Relaxed structures from a DFT study of C on Si's site next to C on Si's site in SiC (P63mc); 4H polytype

They can include metastable forms, forms that only their symmetry keeps from distorting, and reference structures, such as a clean host or a free molecule. Many lattices were held, and may come from another functional. Learned potentials proposed many of the starting structures, and made any amorphous part.

A supercell with the defect (50 C and 46 Si atoms, charge +2), relaxed in r2SCAN:
96
Lattice="9.2337 5.3311 0 -9.2337 5.3311 0 0 5.3311 10.0772" pbc="T T T"
Si 1.575 2.645 0.026
Si -4.602 2.713 0.032
Si -1.55 2.717 0.03
Si 0.044 5.315 0.017
Si 3.171 5.295 0.044
Si 9.165 5.315 0.041
Si -6.185 5.371 0.023
Si -3.062 5.367 0.018
Si -1.588 7.921 0.046
Si 1.521 7.994 0.014
C 4.569 2.74 0.063
C 6.161 5.77 0.158
C 6.157 5.382 1.643
C -4.63 8.008 1.695
C -1.539 2.685 1.898
C 1.529 2.673 1.904
C -6.157 5.347 1.89
C -3.081 5.337 1.892
C 0.001 5.341 1.901
C 3.064 5.341 1.9
C -1.555 7.999 1.902
C 1.529 8.009 1.895
C 4.605 8.013 1.897
C 0.002 10.671 1.906
Si 4.613 4.46 2.425
Si -0.002 1.787 2.539
Si 1.53 4.448 2.542
Si -4.624 4.464 2.528
Si -1.536 4.464 2.54
Si -6.158 7.129 2.498
Si -3.104 7.117 2.491
Si -0.002 7.116 2.542
Si 3.061 7.117 2.524
Si 6.152 7.159 2.51
Si -1.543 9.796 2.471
Si 1.539 9.782 2.538
C -1.546 4.441 4.43
C 1.526 4.445 4.436
C -6.149 7.116 4.405
C -3.1 7.101 4.401
C -0.008 7.112 4.433
C 3.061 7.102 4.404
C 6.147 7.094 4.389
C -4.604 9.763 4.351
C -1.559 9.78 4.381
C 1.544 9.778 4.431
C 4.61 9.771 4.413
C -0.007 12.441 4.427
Si -3.09 5.316 5.041
Si 3.079 5.327 5.021
Si -7.7 7.998 5.046
Si -4.619 7.995 5.033
Si -1.557 7.996 5.03
Si 4.595 7.989 4.999
Si 7.683 7.992 5.042
Si -3.087 10.656 5.02
Si -0.007 10.661 5.034
Si -0.016 5.338 5.066
Si 1.538 7.999 5.054
Si 3.086 10.667 5.057
C -4.617 7.983 6.94
C -1.56 7.979 6.942
C 4.583 7.968 6.867
C 0 10.643 6.927
C -6.158 10.65 6.929
C -3.09 10.659 6.918
C -1.568 13.308 6.946
C 1.524 13.318 6.942
C -0.033 5.331 6.974
C 1.546 7.989 6.952
C 6.14 10.609 6.959
C 3.1 10.654 6.979
Si 6.081 8.806 7.545
Si -6.163 8.877 7.549
Si -1.537 11.526 7.549
Si -4.625 11.564 7.532
Si -1.602 6.2 7.593
Si 1.524 6.209 7.563
Si -3.089 8.893 7.55
Si -0.001 8.867 7.554
Si 3.104 8.857 7.583
Si 1.546 11.537 7.562
Si 4.661 11.539 7.595
Si -0.03 14.205 7.565
C 1.491 6.204 9.463
C 3.249 8.784 9.532
C -6.147 8.901 9.451
C -3.089 8.92 9.453
C 0.03 8.86 9.455
C -1.504 11.505 9.45
C 1.613 11.525 9.461
C -4.576 11.694 9.463
C -3.368 13.713 9.463
C -0.081 14.202 9.463
C -1.758 6.157 9.562
C 4.842 11.481 9.564

A supercell with the defect (50 C and 46 Si atoms, charge +2), relaxed in HSE06:
96
Lattice="9.2337 5.3311 0 -9.2337 5.3311 0 0 5.3311 10.0772" pbc="T T T"
Si 1.573 2.646 0.028
Si -4.599 2.716 0.032
Si -1.551 2.723 0.031
Si 0.06 5.303 0.016
Si 3.175 5.296 0.045
Si 9.163 5.314 0.041
Si -6.181 5.372 0.021
Si -3.036 5.37 0.019
Si -1.596 7.881 0.041
Si 1.516 7.997 0.011
C 4.528 2.736 0.086
C 6.163 5.795 0.166
C 6.158 5.387 1.634
C -4.643 8.014 1.697
C -1.539 2.69 1.9
C 1.526 2.675 1.907
C -3.076 5.342 1.893
C 0.005 5.341 1.903
C 3.064 5.345 1.902
C -6.147 5.357 1.883
C -1.561 7.999 1.898
C 1.527 8.014 1.891
C 4.604 8.018 1.897
C 0.004 10.674 1.905
Si 4.612 4.464 2.424
Si -0.003 1.789 2.54
Si -4.618 4.467 2.526
Si -1.533 4.467 2.543
Si 1.531 4.45 2.546
Si -6.161 7.135 2.505
Si -3.109 7.12 2.492
Si -0.004 7.118 2.54
Si 3.058 7.119 2.52
Si 6.152 7.163 2.507
Si -1.543 9.797 2.465
Si 1.543 9.785 2.532
C -1.546 4.441 4.434
C 1.527 4.446 4.441
C -6.151 7.117 4.41
C -3.102 7.1 4.404
C -0.01 7.114 4.433
C 3.057 7.102 4.397
C 6.145 7.094 4.386
C -4.603 9.764 4.351
C -1.559 9.78 4.377
C 1.547 9.78 4.426
C 4.61 9.775 4.409
C -0.008 12.441 4.428
Si -3.09 5.313 5.047
Si 3.08 5.33 5.02
Si -7.702 7.999 5.049
Si -4.62 7.996 5.036
Si -1.559 7.996 5.03
Si 4.589 7.991 4.985
Si 7.682 7.991 5.043
Si -3.086 10.657 5.019
Si -0.005 10.66 5.03
Si -0.017 5.339 5.068
Si 1.537 8 5.051
Si 3.087 10.668 5.059
C 4.572 7.971 6.844
C -4.618 7.983 6.944
C -1.563 7.979 6.943
C 0.004 10.639 6.923
C -6.154 10.654 6.933
C -3.089 10.661 6.92
C -1.572 13.301 6.947
C 1.522 13.32 6.946
C -0.035 5.332 6.978
C 1.545 7.989 6.95
C 6.137 10.595 6.972
C 3.102 10.654 6.983
Si 6.068 8.778 7.54
Si -6.163 8.879 7.549
Si -4.621 11.578 7.519
Si -1.607 6.2 7.597
Si 1.525 6.21 7.561
Si -3.091 8.895 7.553
Si -0.001 8.865 7.554
Si 3.102 8.857 7.584
Si -1.529 11.52 7.55
Si 1.547 11.537 7.563
Si 4.663 11.538 7.6
Si -0.037 14.205 7.566
C -3.426 13.556 9.447
C 1.503 6.206 9.461
C 3.242 8.785 9.54
C -6.143 8.911 9.451
C -3.091 8.929 9.455
C 0.033 8.853 9.455
C -1.471 11.484 9.45
C 1.621 11.527 9.461
C -4.492 11.791 9.45
C -0.098 14.201 9.464
C -1.763 6.162 9.568
C 4.85 11.485 9.571

A supercell with the defect (50 C and 46 Si atoms, charge +2), relaxed in PBEsol:
96
Lattice="9.2337 5.3311 0 -9.2337 5.3311 0 0 5.3311 10.0772" pbc="T T T"
Si 1.58 2.648 0.024
Si -4.603 2.707 0.029
Si -1.551 2.717 0.027
Si 0.047 5.316 0.017
Si 3.176 5.289 0.039
Si 9.162 5.318 0.038
Si -6.182 5.371 0.02
Si -3.07 5.378 0.019
Si -1.595 7.928 0.044
Si 1.519 7.996 0.012
C 4.562 2.708 0.054
C 6.163 5.762 0.154
C 6.157 5.375 1.632
C -4.631 8.003 1.679
C -1.539 2.681 1.897
C 1.529 2.673 1.904
C -6.155 5.345 1.888
C -3.081 5.334 1.894
C 0.001 5.34 1.902
C 3.065 5.338 1.9
C -1.557 7.999 1.905
C 1.528 8.009 1.894
C 4.605 8.008 1.896
C 0.003 10.671 1.906
Si 4.617 4.453 2.42
Si -0.001 1.787 2.539
Si 1.531 4.448 2.543
Si -4.623 4.461 2.528
Si -1.537 4.462 2.539
Si -6.154 7.131 2.498
Si -3.11 7.118 2.49
Si -0.004 7.117 2.543
Si 3.059 7.114 2.523
Si 6.151 7.151 2.508
Si -1.548 9.798 2.471
Si 1.539 9.782 2.537
C -4.603 9.761 4.348
C -1.545 4.44 4.429
C 1.527 4.446 4.438
C -6.148 7.115 4.405
C -3.1 7.101 4.401
C -0.008 7.113 4.434
C 3.061 7.101 4.403
C 6.147 7.092 4.389
C -1.56 9.781 4.382
C 1.545 9.778 4.431
C 4.61 9.771 4.412
C -0.007 12.441 4.427
Si -3.089 5.315 5.042
Si 3.082 5.327 5.022
Si -7.699 7.997 5.046
Si -4.619 7.995 5.035
Si -1.558 7.996 5.03
Si 4.596 7.989 4.997
Si 7.682 7.992 5.042
Si -3.089 10.656 5.025
Si -0.008 10.661 5.033
Si -0.016 5.338 5.067
Si 1.539 7.999 5.055
Si 3.087 10.667 5.059
C -4.618 7.983 6.941
C -1.561 7.98 6.942
C 4.582 7.972 6.865
C -0.001 10.643 6.926
C -6.155 10.653 6.932
C -3.095 10.663 6.925
C -1.568 13.31 6.945
C 1.524 13.318 6.942
C -0.034 5.333 6.974
C 1.547 7.99 6.952
C 6.141 10.609 6.958
C 3.101 10.655 6.982
Si -6.163 8.877 7.549
Si -1.538 11.528 7.55
Si -4.627 11.573 7.546
Si -1.602 6.202 7.598
Si 1.526 6.209 7.562
Si 6.083 8.807 7.554
Si -3.09 8.895 7.552
Si -0.001 8.868 7.553
Si 3.104 8.858 7.588
Si 1.545 11.537 7.562
Si 4.661 11.54 7.6
Si -0.03 14.206 7.563
C 1.49 6.203 9.461
C 3.258 8.773 9.535
C -6.147 8.902 9.45
C -3.092 8.925 9.453
C 0.031 8.86 9.454
C -1.502 11.505 9.45
C 1.617 11.524 9.461
C -4.577 11.748 9.482
C -3.365 13.715 9.461
C -0.082 14.202 9.462
C -1.763 6.154 9.563
C 4.85 11.474 9.565

A supercell with the defect (50 C and 46 Si atoms, charge +2), relaxed in RPBE:
96
Lattice="9.2337 5.3311 0 -9.2337 5.3311 0 0 5.3311 10.0772" pbc="T T T"
Si 1.579 2.648 0.023
Si -4.604 2.707 0.029
Si -1.551 2.716 0.027
Si 0.045 5.317 0.017
Si 3.173 5.291 0.038
Si 9.164 5.318 0.038
Si -6.183 5.371 0.02
Si -3.072 5.375 0.018
Si -1.591 7.931 0.045
Si 1.519 7.995 0.012
C 4.569 2.713 0.052
C 6.162 5.759 0.154
C 6.157 5.374 1.638
C -4.628 8.003 1.685
C -1.539 2.681 1.897
C 1.53 2.673 1.904
C -6.156 5.345 1.889
C -3.081 5.335 1.894
C 0.001 5.34 1.901
C 3.065 5.339 1.9
C -1.556 8 1.905
C 1.528 8.009 1.894
C 4.604 8.008 1.896
C 0.002 10.671 1.906
Si 4.617 4.454 2.423
Si -0.001 1.787 2.538
Si 1.531 4.448 2.543
Si -4.624 4.461 2.528
Si -1.537 4.462 2.539
Si -6.154 7.13 2.498
Si -3.108 7.118 2.492
Si -0.004 7.117 2.543
Si 3.06 7.114 2.524
Si 6.151 7.151 2.509
Si -1.548 9.798 2.473
Si 1.539 9.781 2.538
C -4.604 9.761 4.349
C -1.545 4.441 4.429
C 1.527 4.445 4.437
C -6.149 7.115 4.405
C -3.1 7.101 4.401
C -0.008 7.113 4.434
C 3.061 7.101 4.404
C 6.148 7.092 4.39
C -1.56 9.781 4.382
C 1.544 9.778 4.432
C 4.61 9.771 4.412
C -0.007 12.441 4.427
Si -3.089 5.316 5.041
Si 3.082 5.327 5.022
Si -7.699 7.997 5.045
Si -4.619 7.995 5.035
Si -1.557 7.996 5.03
Si 4.596 7.989 4.998
Si 7.683 7.993 5.041
Si -3.089 10.656 5.024
Si -0.008 10.661 5.033
Si -0.016 5.338 5.066
Si 1.538 7.999 5.055
Si 3.087 10.667 5.058
C -4.618 7.983 6.941
C -1.56 7.98 6.942
C 4.583 7.971 6.867
C -0.002 10.644 6.926
C -6.156 10.652 6.931
C -3.094 10.661 6.923
C -1.567 13.31 6.945
C 1.524 13.318 6.942
C -0.033 5.333 6.974
C 1.547 7.99 6.952
C 6.141 10.61 6.957
C 3.1 10.655 6.981
Si -6.163 8.877 7.55
Si -1.539 11.528 7.55
Si -4.627 11.57 7.545
Si -1.6 6.202 7.596
Si 1.526 6.209 7.563
Si 6.084 8.81 7.551
Si -3.09 8.894 7.552
Si -0.001 8.868 7.553
Si 3.103 8.859 7.587
Si 1.544 11.537 7.562
Si 4.66 11.54 7.599
Si -0.029 14.206 7.564
C -1.506 11.507 9.45
C 1.489 6.204 9.461
C 5.877 8.402 9.461
C 3.255 8.777 9.532
C -6.148 8.901 9.45
C -3.091 8.923 9.453
C 0.03 8.86 9.454
C 1.615 11.524 9.46
C -4.585 11.728 9.479
C -0.079 14.203 9.462
C -1.759 6.153 9.56
C 4.844 11.475 9.562
